Relaxed structures: monolayer HfSe2 on Rh(100)

The learned potential PET-MAD placed the sheet on the contact. DFT then relaxed the sheet and the contact's outer planes.

The sheet on a slab of the contact (Hf3Rh25Se6), relaxed in r2SCAN+rVV10:
34
Lattice="3.7545 0 0 -1.8772 9.7544 0 0 0 26.7882" pbc="T T F"
Rh 0 0 7.01
Rh 1.877 1.951 7.01
Rh 0 3.902 7.01
Rh 1.877 5.853 7.01
Rh 0 7.803 7.01
Rh 1.877 0 8.802
Rh 0 1.951 8.802
Rh 1.877 3.902 8.802
Rh 0 5.853 8.802
Rh 1.877 7.803 8.802
Rh 0 0 10.699
Rh 1.877 1.951 10.699
Rh 0 3.902 10.699
Rh 1.877 5.853 10.699
Rh 0 7.803 10.699
Rh 1.877 0 12.584
Rh 0 1.951 12.584
Rh 1.877 3.902 12.584
Rh 0 5.853 12.584
Rh 1.877 7.803 12.584
Rh 1.878 1.981 14.386
Rh -0.008 3.905 14.407
Rh 1.888 5.838 14.4
Rh -0.008 7.818 14.412
Rh 1.851 9.714 14.483
Se 1.261 0.739 16.497
Se 1.171 6.907 16.574
Se -0.625 3.82 16.761
Hf 1.244 9.223 17.904
Hf 1.232 2.719 18.32
Hf -0.667 5.982 18.308
Se -0.629 8.257 19.565
Se 3.112 1.513 19.723
Se 1.215 4.908 19.844

The sheet on a slab of the contact (Hf3Rh30Se6), relaxed in r2SCAN+rVV10:
39
Lattice="3.7545 0 0 -1.8772 9.7544 0 0 0 28.679" pbc="T T F"
Rh 1.877 0 7.025
Rh 0 1.951 7.025
Rh 1.877 3.902 7.025
Rh 0 5.853 7.025
Rh 1.877 7.803 7.025
Rh 0 0 8.817
Rh 1.877 1.951 8.817
Rh 0 3.902 8.817
Rh 1.877 5.853 8.817
Rh 0 7.803 8.817
Rh 1.877 0 10.697
Rh 0 1.951 10.697
Rh 1.877 3.902 10.697
Rh 0 5.853 10.697
Rh 1.877 7.803 10.697
Rh 0 0 12.594
Rh 1.877 1.951 12.594
Rh 0 3.902 12.594
Rh 1.877 5.853 12.594
Rh 0 7.803 12.594
Rh 1.877 0 14.461
Rh 0 1.951 14.461
Rh 1.877 3.902 14.461
Rh 0 5.853 14.461
Rh 1.877 7.803 14.461
Rh 0.004 0.027 16.268
Rh 1.871 1.952 16.286
Rh 0.009 3.885 16.278
Rh 1.87 5.861 16.295
Rh -0.024 7.768 16.352
Se 1.273 8.542 18.372
Se -0.695 4.946 18.455
Se 1.267 1.868 18.64
Hf -0.623 7.265 19.764
Hf 3.123 0.757 20.197
Hf 1.224 4.028 20.192
Se 1.26 6.306 21.437
Se -0.628 9.308 21.598
Se 3.105 2.95 21.722
